Relaxed structures: P4/nmm LaOCl(001) on P63/mmc WSe2(0001)

5 cells of LaOCl(001) on 9 of WSe2(0001), with [110] along [1-100]; the film is strained by +2.5% and −1.4% in the plane and −0.3% along its normal. The learned potential PET-MAD placed the film on the substrate, for up to three pairs of terminations. DFT then relaxed up to 6 Å on each side of the interface, with the rest of the substrate held and the rest of the film rigid, and the same atoms of each slab alone.

The interface (30 Cl, 30 La, 30 O, 72 Se and 36 W atoms), relaxed in r2SCAN+rVV10:
198
Lattice="0 5.7146 0 -14.8469 -2.8573 0 0 0 60.48" pbc="T T F"
Se -13.191 -1.912 7.658
Se -14.841 0.946 7.658
Se -11.541 0.946 7.658
Se -8.242 0.946 7.658
Se -4.942 0.946 7.658
Se -1.643 0.946 7.658
Se -9.892 3.803 7.658
Se -6.592 3.803 7.658
Se -3.293 3.803 7.658
W -14.843 -0.959 9.322
W -11.544 -0.959 9.322
W -8.245 -0.959 9.322
W -13.194 1.898 9.322
W -9.894 1.898 9.322
W -6.595 1.898 9.322
W -3.296 1.898 9.322
W -4.945 4.755 9.322
W -1.646 4.755 9.322
Se -13.193 -1.912 10.982
Se -14.843 0.945 10.982
Se -11.544 0.945 10.982
Se -8.245 0.945 10.982
Se -4.945 0.945 10.982
Se -1.646 0.945 10.982
Se -9.894 3.803 10.982
Se -6.595 3.802 10.982
Se -3.296 3.803 10.982
Se -11.548 -0.952 14.298
Se -8.248 -0.952 14.298
Se -4.949 -0.952 14.298
Se -13.197 1.905 14.298
Se -9.898 1.905 14.298
Se -6.599 1.905 14.298
Se -3.299 1.905 14.298
Se 0 1.905 14.298
Se -1.65 4.762 14.298
W -13.197 -1.905 15.964
W -9.898 -1.905 15.964
W -11.548 0.952 15.964
W -8.248 0.952 15.964
W -4.949 0.952 15.964
W -1.65 0.952 15.964
W -6.599 3.81 15.964
W -3.299 3.81 15.964
W 0 3.81 15.964
Se -11.548 -0.952 17.631
Se -8.248 -0.952 17.631
Se -4.949 -0.952 17.631
Se -13.197 1.905 17.631
Se -9.898 1.905 17.631
Se -6.599 1.905 17.631
Se -3.299 1.905 17.631
Se 0 1.905 17.631
Se -1.65 4.762 17.631
Se -13.197 -1.905 20.84
Se -9.898 -1.905 20.84
Se -11.548 0.952 20.84
Se -8.248 0.952 20.84
Se -4.949 0.952 20.84
Se -1.65 0.952 20.84
Se -6.599 3.81 20.84
Se -3.299 3.81 20.84
Se 0 3.81 20.84
W -11.548 -0.952 22.506
W -8.248 -0.952 22.506
W -4.949 -0.952 22.506
W -13.197 1.905 22.506
W -9.898 1.905 22.506
W -6.599 1.905 22.506
W -3.299 1.905 22.506
W 0 1.905 22.506
W -1.65 4.762 22.506
Se -13.197 -1.905 24.172
Se -9.898 -1.905 24.172
Se -11.548 0.952 24.172
Se -8.248 0.952 24.172
Se -4.949 0.952 24.172
Se -1.65 0.952 24.172
Se -6.599 3.81 24.172
Se -3.299 3.81 24.172
Se 0 3.81 24.172
Se -11.557 -0.898 27.447
Se -8.263 -0.894 27.444
Se -4.958 -0.897 27.446
Se -13.207 1.963 27.443
Se -9.915 1.96 27.446
Se -6.61 1.964 27.445
Se -3.314 1.958 27.448
Se -0.013 1.963 27.443
Se -1.667 4.818 27.445
W -9.908 -1.851 29.114
W -13.209 -1.846 29.109
W -11.563 1.005 29.115
W -8.262 1.013 29.108
W -4.965 1.007 29.115
W -1.661 1.008 29.111
W -6.61 3.872 29.108
W -3.312 3.861 29.116
W -0.012 3.872 29.104
Se -11.557 -0.907 30.777
Se -8.258 -0.885 30.775
Se -4.96 -0.901 30.78
Se -3.313 1.947 30.778
Se -13.212 1.968 30.776
Se -9.915 1.953 30.778
Se -6.615 1.976 30.772
Se -0.011 1.977 30.77
Se -1.661 4.816 30.774
Cl -6.128 0.532 33.921
Cl -0.192 0.519 33.92
Cl -12.068 0.571 33.923
Cl -9.098 3.41 33.922
Cl -3.16 3.442 33.927
La -12.069 -2.306 35.279
La -9.099 0.553 35.278
La -3.162 0.553 35.288
La -6.128 3.412 35.28
La -0.192 3.412 35.283
O -13.553 -0.877 36.476
O -10.584 -0.876 36.477
O -7.614 -0.876 36.481
O -4.646 -0.875 36.488
O -13.553 1.981 36.484
O -10.584 1.982 36.48
O -7.614 1.981 36.477
O -4.646 1.983 36.479
O -1.675 1.982 36.479
O -1.675 4.839 36.489
La -12.068 0.552 37.681
La -6.132 0.554 37.684
La -0.19 0.553 37.685
La -9.099 3.41 37.681
La -3.161 3.411 37.686
Cl -12.068 -2.304 39.011
Cl -9.099 0.553 39.011
Cl -3.16 0.553 39.011
Cl -6.129 3.41 39.011
Cl -0.191 3.41 39.011
Cl -12.068 0.552 40.804
Cl -6.129 0.552 40.804
Cl -0.19 0.552 40.804
Cl -9.098 3.409 40.804
Cl -3.16 3.409 40.804
La -12.07 -2.305 42.138
La -9.101 0.553 42.138
La -3.162 0.553 42.138
La -6.131 3.41 42.138
La -0.192 3.41 42.138
O -13.554 -0.875 43.343
O -10.587 -0.875 43.341
O -7.615 -0.875 43.343
O -4.649 -0.875 43.341
O -13.557 1.982 43.341
O -10.584 1.982 43.343
O -7.618 1.982 43.341
O -4.646 1.982 43.343
O -1.679 1.982 43.341
O -1.676 4.839 43.343
La -12.069 0.555 44.546
La -6.131 0.555 44.546
La -0.192 0.555 44.546
La -9.1 3.412 44.546
La -3.161 3.412 44.546
Cl -12.068 -2.304 45.879
Cl -9.099 0.553 45.879
Cl -3.16 0.553 45.879
Cl -6.129 3.41 45.879
Cl -0.191 3.41 45.879
Cl -12.068 0.552 47.673
Cl -6.129 0.552 47.673
Cl -0.19 0.552 47.673
Cl -9.098 3.409 47.673
Cl -3.16 3.409 47.673
La -12.07 -2.302 49.024
La -9.1 0.555 49.024
La -3.161 0.555 49.024
La -6.131 3.412 49.024
La -0.192 3.412 49.024
O -13.551 -0.875 50.222
O -10.584 -0.875 50.221
O -7.612 -0.875 50.222
O -4.645 -0.875 50.221
O -13.553 1.983 50.221
O -10.582 1.983 50.222
O -7.614 1.983 50.221
O -4.643 1.983 50.222
O -1.676 1.982 50.221
O -1.673 4.84 50.222
La -12.068 0.556 51.424
La -6.129 0.556 51.424
La -0.19 0.556 51.424
La -9.098 3.413 51.424
La -3.159 3.413 51.424
Cl -12.068 -2.304 52.836
Cl -9.098 0.553 52.836
Cl -3.16 0.553 52.836
Cl -6.129 3.41 52.836
Cl -0.19 3.41 52.836

The strained slab of P4/nmm LaOCl(001) alone (30 Cl, 30 La and 30 O atoms), relaxed in r2SCAN+rVV10:
90
Lattice="0 5.7146 0 -14.8469 -2.8573 0 0 0 32" pbc="T T F"
Cl -12.068 0.553 6.532
Cl -6.129 0.554 6.532
Cl -0.191 0.554 6.532
Cl -9.101 3.412 6.532
Cl -3.159 3.411 6.532
La -12.067 -2.301 7.927
La -9.098 0.556 7.927
La -3.159 0.556 7.928
La -6.127 3.414 7.927
La -0.19 3.413 7.928
O -13.552 -0.874 9.131
O -10.583 -0.874 9.131
O -7.614 -0.873 9.131
O -4.644 -0.874 9.13
O -13.552 1.983 9.131
O -10.583 1.983 9.13
O -7.613 1.984 9.131
O -4.644 1.984 9.131
O -1.675 1.983 9.131
O -1.675 4.841 9.131
La -12.068 0.555 10.334
La -6.13 0.556 10.334
La -0.19 0.555 10.334
La -9.098 3.413 10.333
La -3.159 3.412 10.334
Cl -12.067 -2.303 11.67
Cl -9.098 0.554 11.67
Cl -3.159 0.554 11.67
Cl -6.129 3.412 11.67
Cl -0.19 3.412 11.67
Cl -12.067 0.553 13.464
Cl -6.128 0.553 13.464
Cl -0.189 0.553 13.464
Cl -9.098 3.41 13.464
Cl -3.159 3.41 13.464
La -12.069 -2.304 14.797
La -9.1 0.554 14.797
La -3.161 0.554 14.797
La -6.13 3.411 14.797
La -0.192 3.411 14.797
O -13.553 -0.874 16.002
O -10.586 -0.874 16
O -7.614 -0.874 16.002
O -4.648 -0.874 16
O -13.556 1.983 16
O -10.584 1.983 16.002
O -7.617 1.983 16
O -4.645 1.983 16.002
O -1.678 1.983 16
O -1.675 4.84 16.002
La -12.069 0.556 17.205
La -6.13 0.556 17.205
La -0.191 0.556 17.205
La -9.099 3.413 17.205
La -3.16 3.413 17.205
Cl -12.067 -2.303 18.538
Cl -9.098 0.554 18.538
Cl -3.159 0.554 18.538
Cl -6.129 3.412 18.538
Cl -0.19 3.412 18.538
Cl -12.067 0.553 20.332
Cl -6.128 0.553 20.332
Cl -0.189 0.553 20.332
Cl -9.098 3.41 20.332
Cl -3.159 3.41 20.332
La -12.069 -2.301 21.683
La -9.099 0.556 21.683
La -3.16 0.556 21.683
La -6.13 3.413 21.683
La -0.191 3.413 21.683
O -13.55 -0.874 22.881
O -10.583 -0.874 22.88
O -7.611 -0.874 22.881
O -4.644 -0.874 22.88
O -13.552 1.984 22.88
O -10.581 1.984 22.881
O -7.614 1.984 22.88
O -4.642 1.984 22.881
O -1.675 1.984 22.88
O -1.672 4.841 22.881
La -12.067 0.557 24.083
La -6.128 0.557 24.083
La -0.189 0.557 24.083
La -9.097 3.414 24.083
La -3.158 3.414 24.083
Cl -12.067 -2.303 25.495
Cl -9.098 0.554 25.495
Cl -3.159 0.554 25.495
Cl -6.128 3.412 25.495
Cl -0.19 3.411 25.495
